Relaxed crystal structures

PbTaO4 (P63/mmc), relaxed in r2SCAN+rVV10:
{"group": "P6_3/mmc", "cell": {"a": 3.723, "c": 12.283}, "sites": [["Pb", "2a", 0, 0, 0], ["Ta", "2c", "1/3", "2/3", 0.25], ["O", "2b", 0, 0, 0.25], ["O", "2d", "1/3", "2/3", 0.75], ["O", "4f", "1/3", "2/3", 0.0875]]}

PbTaO4 (C2/c), relaxed in r2SCAN+rVV10:
{"group": "C2/c", "cell": {"a": 11.142, "b": 10.038, "c": 7.377, "beta": 130.75}, "sites": [["Pb", "4e", 0, 0.2796, 0.75], ["Pb", "4e", 0, 0.7361, 0.75], ["Ta", "8f", 0.2035, 0.0045, 0.7102], ["O", "8f", 0.3768, 0.8974, 0.8291], ["O", "8f", 0.012, 0.8802, 0.4616], ["O", "8f", 0.2983, 0.1579, 0.8945], ["O", "8f", 0.1857, 0.9222, 0.9401]]}

PbTaO4 (C2/c), relaxed in r2SCAN+rVV10:
{"group": "C2/c", "cell": {"a": 10.267, "b": 11.718, "c": 5.305, "beta": 93.68}, "sites": [["Pb", "4e", 0, 0.6326, 0.25], ["Pb", "4e", 0, 0.1653, 0.25], ["Ta", "8f", 0.2608, 0.4127, 0.2308], ["O", "8f", 0.135, 0.0547, 0.0788], ["O", "8f", 0.1611, 0.4662, 0.5054], ["O", "8f", 0.1346, 0.303, 0.1291], ["O", "8f", 0.114, 0.1848, 0.6015]]}

PbTaO4 (P-1), relaxed in r2SCAN+rVV10:
{"group": "P-1", "cell": {"a": 7.74, "b": 7.732, "c": 5.445, "alpha": 91.74, "beta": 91.8, "gamma": 101.53}, "sites": [["Pb", "2i", 0.3745, 0.6283, 0.2535], ["Ta", "2i", 0.8225, 0.1815, 0.2475], ["Pb", "2i", 0.8624, 0.6891, 0.2211], ["Ta", "2i", 0.3198, 0.1498, 0.2774], ["O", "2i", 0.057, 0.1767, 0.1308], ["O", "2i", 0.8024, 0.9487, 0.4194], ["O", "2i", 0.6829, 0.6284, 0.5086], ["O", "2i", 0.368, 0.3201, 1.0188], ["O", "2i", 0.8259, 0.4106, 0.1146], ["O", "2i", 0.5629, 0.1638, 0.346], ["O", "2i", 0.9069, 0.2965, 0.5666], ["O", "2i", 0.7217, 0.0604, 0.9306]]}

PbTaO4 (C2), relaxed in r2SCAN+rVV10:
{"group": "C2", "cell": {"a": 11.678, "b": 5.024, "c": 5.691, "beta": 98.12}, "sites": [["Pb", "2a", 0, 0.239, 0], ["Pb", "2b", 0, 0.7, 0.5], ["Ta", "4c", 0.2527, 0.2327, 0.7481], ["O", "4c", 0.2063, -0.0605, 0.504], ["O", "4c", 0.1808, 1.0142, 1.016], ["O", "4c", 0.0891, 0.3415, 0.7053], ["O", "4c", 0.1053, 0.5455, 0.1821]]}

PbTaO4 (P2/c), relaxed in r2SCAN+rVV10:
{"group": "P2/n", "cell": {"a": 10.065, "b": 5.961, "c": 5.355, "beta": 94.18}, "sites": [["Pb", "2f", 0.75, 0.3019, 0.25], ["Pb", "2e", 0.75, 0.6941, 0.75], ["Ta", "4g", -0.0041, 0.8335, 0.2574], ["O", "4g", 0.8986, 0.0959, 0.0535], ["O", "4g", 0.8913, 0.9203, 0.5251], ["O", "4g", 0.8839, 0.5996, 0.1424], ["O", "4g", 0.8669, 0.3561, 0.5867]]}

PbTaO4 (C2/c), relaxed in r2SCAN+rVV10:
{"group": "C2/c", "cell": {"a": 23.874, "b": 4.956, "c": 5.645, "beta": 107.35}, "sites": [["Pb", "4e", 0, 0.2491, 0.25], ["Pb", "4d", 0.25, 0.25, 0.5], ["Ta", "8f", 0.128, 0.254, -0.0002], ["O", "8f", 0.0556, 0.4124, 0.9734], ["O", "8f", 0.1083, 0.0337, 0.7165], ["O", "8f", 0.1637, 0.4541, 0.3522], ["O", "8f", 0.2129, 0.0909, 0.1362]]}

PbTaO4 (C2/c), relaxed in r2SCAN+rVV10:
{"group": "C2/c", "cell": {"a": 23.244, "b": 4.925, "c": 5.666, "beta": 94.47}, "sites": [["Pb", "4e", 0, 0.2521, 0.25], ["Pb", "4c", 0.25, 0.25, 0], ["Ta", "8f", 0.1293, 0.2555, 0.6252], ["O", "8f", 0.0561, 0.4108, 0.616], ["O", "8f", 0.1108, -0.0275, 0.8628], ["O", "8f", 0.1645, 0.4591, 0.93], ["O", "8f", 0.2135, 0.0892, 0.6728]]}

PbTaO4 (Cc), relaxed in r2SCAN+rVV10:
{"group": "Cc", "cell": {"a": 23.132, "b": 4.87, "c": 5.71, "beta": 96.39}, "sites": [["Pb", "4a", 0, 0.2485, 0.99], ["Pb", "4a", 0.7516, 0.2457, 0.9189], ["Ta", "4a", 0.8788, 0.2515, 0.5854], ["Ta", "4a", 0.1211, 0.2483, 0.7022], ["O", "4a", 0.9575, 0.0459, 0.6768], ["O", "4a", 0.0406, 0.4527, 0.7128], ["O", "4a", 0.917, 0.4789, 0.893], ["O", "4a", 0.0819, 0.0137, 0.9587], ["O", "4a", 0.8554, 0.0113, 0.3373], ["O", "4a", 0.1427, 0.5008, 0.9765], ["O", "4a", 0.8075, 0.4221, 0.6112], ["O", "4a", 0.1929, 0.0767, 0.7383]]}

PbTaO4 (Cc), relaxed in r2SCAN+rVV10:
{"group": "Cc", "cell": {"a": 25.076, "b": 4.897, "c": 5.523, "beta": 112.77}, "sites": [["Pb", "4a", 0.002, 0.2336, 0.25], ["Pb", "4a", 0.1197, 0.2898, -0.0996], ["Ta", "4a", 0.2531, 0.253, 0.4217], ["Ta", "4a", 0.3724, 0.2439, -0.0429], ["O", "4a", 0.0575, 0.4572, 1.0593], ["O", "4a", 0.1058, 0.0909, 0.5369], ["O", "4a", 0.1789, 0.4286, 0.305], ["O", "4a", 0.2309, 0.0464, 0.1081], ["O", "4a", 0.4439, 0.0985, 0.0265], ["O", "4a", 0.3894, 0.4496, 0.2652], ["O", "4a", 0.3341, 0.0665, 0.575], ["O", "4a", 0.2866, 0.4388, 0.7842]]}

PbSnTa2O8 (Cc), no spin, relaxed in r2SCAN+rVV10:
{"group": "Cc", "cell": {"a": 24.303, "b": 4.865, "c": 5.541, "beta": 109.38}, "sites": [["Pb", "4a", 0.002, 0.233, 0.25], ["Sn", "4a", 0.1199, 0.2498, -0.016], ["Ta", "4a", 0.2389, 0.2489, 0.4844], ["Ta", "4a", 0.3618, 0.2418, -0.0443], ["O", "4a", 0.0434, 0.402, 0.966], ["O", "4a", 0.0971, 0.0831, 0.6411], ["O", "4a", 0.1628, 0.4247, 0.3612], ["O", "4a", 0.2103, 0.0636, 0.1348], ["O", "4a", 0.4295, 0.0733, 0.0075], ["O", "4a", 0.3755, 0.4567, 0.2537], ["O", "4a", 0.3171, 0.0611, 0.5842], ["O", "4a", 0.2688, 0.4407, 0.8052]]}

PbTaO4 (I-42d), relaxed in r2SCAN+rVV10:
{"group": "I-42d", "cell": {"a": 7.887, "c": 10.811}, "sites": [["Pb", "8d", 0.0879, 0.25, 0.125], ["Ta", "8d", 0.5156, 0.25, 0.125], ["O", "8c", 0, 0, 0.066], ["O", "8c", 0, 0, 0.3216], ["O", "16e", 0.1701, 0.1836, 0.4968]]}

PbTaO4 (P2/c), relaxed in r2SCAN+rVV10:
{"group": "P2/c", "cell": {"a": 10.485, "b": 5.812, "c": 5.295, "beta": 93.36}, "sites": [["Pb", "2e", 0, 0.3152, 0.25], ["Pb", "2f", 0.5, 0.2857, 0.25], ["Ta", "4g", 0.2413, 0.8234, 0.2686], ["O", "4g", 0.1309, 0.1062, 0.0693], ["O", "4g", 0.1112, 0.6174, 0.1054], ["O", "4g", 0.3303, 0.0765, 0.4788], ["O", "4g", 0.3589, 0.61, 0.3773]]}
